Relaxed surfaces of CdBiPdPt (Cmcm)

Miller indices refer to the conventional cell with roughly a = 3.9 Å, b = 19.5 Å, c = 4.1 Å. A slab's termination, or an adsorbate's site, needn't be the most stable one. Unless it was free, the lattice is the bulk crystal's, which may come from another functional.

A (010) slab (4 Bi, 4 Cd, 4 Pd and 4 Pt atoms), relaxed in r2SCAN:
16
Lattice="3.8384 0 0 0 4.1894 0 0 0 31.4903" pbc="T T F"
Bi 0 3.142 7.251
Pt 1.919 1.047 7.899
Pd 1.919 3.142 9.836
Cd 0 1.047 9.902
Cd 0 3.142 11.934
Pd 1.919 1.047 12.008
Pt 1.919 3.142 14.019
Bi 0 1.047 14.597
Bi 1.919 3.142 16.893
Pt 0 1.047 17.472
Pd 0 3.142 19.482
Cd 1.919 1.047 19.557
Cd 1.919 3.142 21.588
Pd 0 1.047 21.654
Pt 0 3.142 23.591
Bi 1.919 1.047 24.24

A (131) slab (8 Bi, 8 Cd, 8 Pd and 8 Pt atoms), relaxed in r2SCAN:
32
Lattice="5.6819 0 0 -1.7924 10.5529 0 0 0 23.6322" pbc="T T F"
Bi 4.191 5.976 7.421
Cd 0.01 2.849 7.579
Pt 1.377 5.363 7.567
Pd 2.842 2.965 7.983
Cd 1.587 0.468 8.098
Bi 1.444 8.166 8.23
Pd 4.431 0.465 8.331
Pt -1.442 8.542 8.682
Pt 4.658 4.36 9.687
Bi 1.81 4.738 10.15
Pd 0.465 1.926 10.345
Cd 3.294 1.836 10.427
Pd 0.266 9.894 10.645
Cd 3.099 9.943 10.808
Bi -0.995 6.901 10.942
Pt 1.827 7.49 10.962
Pt 2.063 3.063 12.67
Bi 4.885 3.652 12.691
Cd 0.791 0.61 12.824
Pd 3.623 0.659 12.988
Cd 0.595 8.717 13.205
Pd 3.424 8.626 13.287
Bi 2.08 5.815 13.482
Pt -0.769 6.193 13.945
Pt 5.331 2.011 14.951
Pd -0.541 10.087 15.301
Bi 2.446 2.387 15.403
Cd 2.302 10.085 15.534
Pd 1.048 7.588 15.649
Pt 2.513 5.19 16.065
Cd 3.88 7.704 16.053
Bi -0.302 4.577 16.211

A (151) slab (10 Bi, 10 Cd, 10 Pd and 10 Pt atoms), relaxed in r2SCAN:
40
Lattice="5.6819 0 0 0.8006 11.975 0 0 0 24.5221" pbc="T T F"
Bi 4.15 10.504 7.359
Cd 1.695 1.309 7.613
Cd 5.758 3.629 7.584
Pt 1.256 10.853 7.767
Pd 4.491 1.172 7.867
Pd 2.948 3.718 7.972
Pt 1.426 6.03 8.018
Bi 4.269 6.605 8.005
Bi 1.465 8.515 9.221
Pt 4.308 8.987 9.758
Pd 2.946 11.615 9.911
Pt 4.682 4.644 10.007
Cd 5.725 11.566 10.077
Cd 3.342 2.126 10.162
Pd 0.512 2.175 10.183
Bi 1.8 4.973 10.507
Bi 4.669 6.917 11.696
Pt 1.809 7.457 11.913
Pd 5.934 9.825 12.141
Cd 3.09 9.907 12.134
Cd 0.8 0.396 12.388
Pd 3.638 0.478 12.381
Pt 2.08 2.846 12.609
Bi 4.902 3.386 12.826
Bi 2.089 5.33 14.015
Pd 3.378 8.128 14.339
Cd 0.548 8.177 14.361
Cd 4.647 10.712 14.445
Pt 4.89 5.659 14.515
Pd 1.744 10.663 14.611
Pt 5.263 1.315 14.765
Bi 2.424 1.788 15.301
Bi 5.303 3.698 16.517
Pt 2.464 4.273 16.504
Pd 0.941 6.584 16.55
Pd 5.08 9.13 16.655
Pt 3.434 11.425 16.755
Cd 3.814 6.673 16.938
Cd 2.195 8.994 16.909
Bi 6.222 11.774 17.163

A (111) slab (8 Bi, 8 Cd, 8 Pd and 8 Pt atoms), relaxed in r2SCAN:
32
Lattice="5.6819 0 0 1.2965 9.7644 0 0 0 24.5663" pbc="T T F"
Cd 2.299 9.142 7.403
Pd 5.213 8.845 7.582
Bi 1.3 4.122 7.779
Bi 4.109 6.387 8.045
Pt 4.235 3.626 8.235
Pt 1.289 6.817 8.573
Cd 2.982 1.26 8.754
Pd 5.851 1.447 9.017
Pd 3.15 8.807 10.054
Cd 5.992 8.984 10.177
Pt 2.025 3.255 10.349
Pt 4.854 6.571 10.767
Bi 4.93 3.685 10.857
Bi 2.102 6.032 11.091
Cd 0.698 0.949 11.793
Pd 3.506 1.164 11.775
Pd 6.562 8.19 12.791
Cd 3.688 8.405 12.774
Bi 2.283 3.323 13.475
Bi 5.137 5.669 13.709
Pt 5.213 2.783 13.799
Pt 2.36 6.099 14.217
Cd 4.076 0.37 14.389
Pd 1.236 0.547 14.513
Pd 4.217 7.907 15.55
Cd 1.403 8.095 15.812
Pt 3.096 2.538 15.993
Pt 5.832 5.729 16.332
Bi 5.959 2.967 16.522
Bi 3.086 5.233 16.787
Pd 4.855 0.51 16.984
Cd 2.086 0.213 17.163
